Relaxed structures: Fm-3m VH2(111) on Fm-3m SrS(100)

12 cells of VH2(111) on 5 of SrS(100), with [10-1] along [001]; the film is strained by +1.9% and −2.0% in the plane and +0.0% along its normal. The learned potential PET-MAD placed the film on the substrate, for up to three pairs of terminations. DFT then relaxed up to 6 Å on each side of the interface, with the rest of the substrate held and the rest of the film rigid, and the same atoms of each slab alone.

The interface (96 H, 30 S, 30 Sr and 48 V atoms), relaxed in r2SCAN+rVV10:
204
Lattice="4.2603 4.2603 0 -12.7808 8.5205 0 0 0 40.32" pbc="T T F"
S 0.004 0.003 7.129
S -4.257 4.264 7.129
S 0.004 4.264 7.129
S -8.517 8.524 7.129
S -4.257 8.524 7.129
Sr -2.126 2.133 7.175
Sr 2.134 2.133 7.175
Sr -6.387 6.393 7.175
Sr -2.126 6.393 7.175
Sr -6.387 10.653 7.175
Sr 0.005 0.004 10.117
S -2.127 2.134 10.133
S 2.133 2.134 10.133
Sr -4.255 4.264 10.117
Sr 0.005 4.264 10.117
S -6.387 6.395 10.133
S -2.127 6.395 10.133
Sr -8.516 8.524 10.117
Sr -4.255 8.524 10.117
S -6.387 10.655 10.133
S 0 0 13.139
Sr -2.13 2.13 13.139
Sr 2.13 2.13 13.139
S -4.26 4.26 13.139
S 0 4.26 13.139
Sr -6.39 6.39 13.139
Sr -2.13 6.39 13.139
S -8.521 8.521 13.139
S -4.26 8.521 13.139
Sr -6.39 10.651 13.139
Sr 0 0 16.152
S -2.13 2.13 16.152
S 2.13 2.13 16.152
Sr -4.26 4.26 16.152
Sr 0 4.26 16.152
S -6.39 6.39 16.152
S -2.13 6.39 16.152
Sr -8.521 8.521 16.152
Sr -4.26 8.521 16.152
S -6.39 10.651 16.152
S 0 0.012 19.137
Sr 2.133 2.138 19.137
S -8.517 8.515 19.141
Sr -6.387 10.644 19.136
Sr -2.149 2.123 19.166
S -4.24 4.277 19.159
S -0.02 4.251 19.157
Sr -6.395 6.375 19.16
Sr -2.114 6.407 19.17
S -4.265 8.502 19.156
Sr 0.01 0.009 22.094
S 2.146 2.171 22.1
Sr -0.029 4.243 22.139
Sr -4.234 4.293 22.147
Sr -8.523 8.508 22.109
Sr -4.267 8.501 22.147
S -6.379 10.639 22.093
S -2.214 2.091 22.192
S -6.411 6.318 22.162
S -2.052 6.463 22.189
H -4.134 3.225 24.526
H -2.833 8.159 24.527
H 3.717 3.879 24.608
H 0.79 4.519 24.575
H -2.06 5.163 24.623
H -4.775 6.024 24.583
H -7.768 6.796 24.604
H -5.559 8.809 24.589
H -8.405 9.521 24.607
H 1.486 1.682 24.7
H -1.182 2.506 24.662
H -10.542 7.484 24.669
V -2.891 1.986 25.214
V -6.498 5.566 25.226
V -1.588 6.888 25.178
V 2.02 3.338 25.355
V -5.108 10.497 25.373
V -7.901 11.193 25.424
V -0.11 1.255 25.484
V -0.82 4.111 25.485
V -3.692 4.806 25.461
V -4.388 7.67 25.459
V -7.218 8.367 25.454
V -10.056 9.076 25.453
H -5.371 4.289 25.847
H -0.306 5.792 25.843
H -2.472 3.588 25.927
H 2.484 5.01 25.884
H -3.171 6.449 25.909
H -6.019 7.147 25.915
H -3.863 9.322 25.906
H -6.714 9.994 25.935
H -9.544 10.71 25.93
H 0.394 2.902 25.97
H -8.855 7.863 25.967
H -11.691 8.564 25.983
H 1.286 6.239 27.047
H -1.548 6.952 27.026
H 2.005 3.404 27.125
H -6.517 5.524 27.052
H -9.345 6.239 27.137
H -0.128 1.269 27.21
H -0.836 4.112 27.207
H -3.681 4.807 27.186
H -4.37 7.656 27.186
H -7.221 8.354 27.188
H -10.065 9.074 27.192
H -7.931 11.205 27.171
V -2.484 3.598 27.749
V -5.333 4.32 27.706
V 2.472 5.05 27.726
V -0.35 5.771 27.706
V -3.162 6.453 27.741
V -6.018 7.144 27.744
V -3.879 9.303 27.731
V -9.58 10.727 27.749
V 0.374 2.916 27.769
V -8.863 7.871 27.764
V -11.71 8.584 27.774
V -6.725 10.003 27.753
H -1.281 2.42 28.348
H -4.135 3.138 28.33
H 3.671 3.855 28.346
H 0.836 4.575 28.338
H -1.981 5.253 28.345
H -4.818 5.954 28.344
H -7.661 6.675 28.338
H -10.508 7.386 28.347
H -2.697 8.099 28.331
H -5.526 8.8 28.348
H -8.379 9.526 28.35
H 1.562 1.714 28.35
H 0.346 2.926 29.558
H -2.494 3.636 29.558
H -5.335 4.346 29.558
H 2.476 5.056 29.558
H -0.364 5.766 29.558
H -3.204 6.476 29.558
H -6.045 7.186 29.558
H -8.885 7.896 29.558
H -11.725 8.607 29.558
H -3.914 9.317 29.558
H -6.755 10.027 29.558
H -9.595 10.737 29.558
V 1.543 1.73 30.152
V -1.297 2.44 30.152
V -4.138 3.15 30.152
V 3.673 3.86 30.152
V 0.833 4.57 30.152
V -2.007 5.28 30.152
V -4.848 5.99 30.152
V -7.688 6.7 30.152
V -10.528 7.41 30.152
V -2.717 8.12 30.152
V -5.558 8.83 30.152
V -8.398 9.54 30.152
H -0.097 1.24 30.763
H 2.033 3.37 30.763
H -0.807 4.08 30.763
H -3.647 4.79 30.763
H -6.487 5.5 30.763
H 1.323 6.21 30.763
H -1.517 6.92 30.763
H -4.357 7.63 30.763
H -7.197 8.34 30.763
H -10.037 9.05 30.763
H -5.067 10.47 30.763
H -7.907 11.181 30.763
H 1.544 1.722 31.976
H -1.296 2.432 31.976
H -4.136 3.142 31.976
H 3.674 3.852 31.976
H 0.834 4.562 31.976
H -2.006 5.272 31.976
H -4.846 5.982 31.976
H -7.686 6.692 31.976
H -10.527 7.402 31.976
H -2.716 8.112 31.976
H -5.556 8.822 31.976
H -8.397 9.533 31.976
V -0.092 1.23 32.505
V 2.038 3.36 32.505
V -0.802 4.07 32.505
V -3.642 4.78 32.505
V -6.483 5.49 32.505
V 1.328 6.2 32.505
V -1.512 6.91 32.505
V -4.353 7.62 32.505
V -7.193 8.33 32.505
V -10.033 9.04 32.505
V -5.063 10.46 32.505
V -7.903 11.17 32.505
H 0.384 2.883 33.278
H -2.456 3.593 33.278
H -5.296 4.303 33.278
H 2.515 5.013 33.278
H -0.326 5.723 33.278
H -3.166 6.433 33.278
H -6.006 7.143 33.278
H -8.846 7.853 33.278
H -11.686 8.563 33.278
H -3.876 9.273 33.278
H -6.716 9.983 33.278
H -9.556 10.693 33.278

The strained slab of Fm-3m VH2(111) alone (96 H and 48 V atoms), relaxed in r2SCAN+rVV10:
144
Lattice="4.2603 4.2603 0 -12.7808 8.5205 0 0 0 22.4" pbc="T T F"
H 1.55 1.727 6.812
H -1.29 2.438 6.812
H -4.13 3.148 6.812
H 3.681 3.858 6.812
H 0.84 4.568 6.812
H -2 5.278 6.812
H -4.84 5.988 6.812
H -7.68 6.698 6.812
H -10.52 7.408 6.812
H -2.71 8.118 6.812
H -5.55 8.828 6.812
H -8.39 9.538 6.812
V -0.097 1.245 7.637
V 2.033 3.375 7.637
V -0.807 4.085 7.637
V -3.647 4.795 7.637
V -6.487 5.505 7.637
V 1.323 6.215 7.637
V -1.517 6.925 7.637
V -4.357 7.635 7.637
V -7.197 8.345 7.637
V -10.038 9.055 7.637
V -5.067 10.476 7.637
V -7.908 11.186 7.637
H 0.395 2.883 8.169
H -2.445 3.593 8.169
H -5.286 4.303 8.169
H 2.525 5.013 8.169
H -0.315 5.723 8.169
H -3.155 6.434 8.169
H -5.996 7.143 8.169
H -8.836 7.854 8.169
H -11.676 8.564 8.169
H -3.866 9.274 8.169
H -6.706 9.984 8.169
H -9.546 10.694 8.169
H -0.105 1.253 9.388
H -2.945 1.964 9.388
H 2.025 3.384 9.388
H -0.815 4.094 9.388
H -3.655 4.804 9.388
H -6.495 5.514 9.388
H -9.336 6.224 9.388
H -1.525 6.934 9.388
H -4.365 7.644 9.388
H -7.206 8.354 9.388
H -10.046 9.064 9.388
H -7.916 11.194 9.388
V 0.385 2.894 9.995
V -2.455 3.604 9.995
V -5.295 4.314 9.995
V 2.515 5.024 9.995
V -0.325 5.734 9.995
V -3.165 6.444 9.995
V -6.006 7.154 9.995
V -8.846 7.864 9.995
V -11.686 8.574 9.995
V -3.875 9.284 9.995
V -6.716 9.994 9.995
V -9.556 10.704 9.995
H 1.581 1.698 10.592
H -1.259 2.408 10.592
H -4.099 3.118 10.592
H 3.711 3.828 10.592
H 0.871 4.538 10.592
H -1.969 5.248 10.592
H -4.809 5.958 10.592
H -7.65 6.668 10.592
H -10.49 7.378 10.592
H -2.679 8.088 10.592
H -5.519 8.798 10.592
H -8.36 9.508 10.592
H 0.369 2.91 11.807
H -2.471 3.62 11.807
H -5.311 4.33 11.807
H 2.5 5.04 11.807
H -0.341 5.75 11.807
H -3.181 6.46 11.807
H -6.021 7.17 11.807
H -8.861 7.88 11.807
H -11.701 8.591 11.807
H -3.891 9.301 11.807
H -6.731 10.011 11.807
H -9.571 10.721 11.807
V 1.566 1.714 12.401
V -1.274 2.424 12.401
V -4.114 3.134 12.401
V 3.697 3.844 12.401
V 0.856 4.554 12.401
V -1.984 5.264 12.401
V -4.824 5.974 12.401
V -7.664 6.684 12.401
V -10.504 7.394 12.401
V -2.694 8.104 12.401
V -5.534 8.814 12.401
V -8.374 9.524 12.401
H -0.073 1.224 13.011
H 2.057 3.354 13.011
H -0.783 4.064 13.011
H -3.624 4.774 13.011
H -6.464 5.484 13.011
H 1.347 6.194 13.011
H -1.493 6.904 13.011
H -4.334 7.614 13.011
H -7.174 8.324 13.011
H -10.014 9.034 13.011
H -5.044 10.454 13.011
H -7.884 11.164 13.011
H 1.568 1.706 14.224
H -1.273 2.416 14.224
H -4.113 3.126 14.224
H 3.698 3.836 14.224
H 0.858 4.546 14.224
H -1.983 5.256 14.224
H -4.823 5.966 14.224
H -7.663 6.676 14.224
H -10.503 7.386 14.224
H -2.693 8.096 14.224
H -5.533 8.806 14.224
H -8.373 9.517 14.224
V -0.069 1.214 14.754
V 2.061 3.344 14.754
V -0.779 4.054 14.754
V -3.619 4.764 14.754
V -6.459 5.474 14.754
V 1.351 6.184 14.754
V -1.489 6.894 14.754
V -4.329 7.604 14.754
V -7.169 8.314 14.754
V -10.009 9.024 14.754
V -5.039 10.444 14.754
V -7.879 11.155 14.754
H 0.408 2.867 15.526
H -2.432 3.577 15.526
H -5.272 4.287 15.526
H 2.538 4.997 15.526
H -0.302 5.707 15.526
H -3.142 6.417 15.526
H -5.982 7.127 15.526
H -8.823 7.837 15.526
H -11.663 8.547 15.526
H -3.852 9.257 15.526
H -6.692 9.967 15.526
H -9.533 10.677 15.526
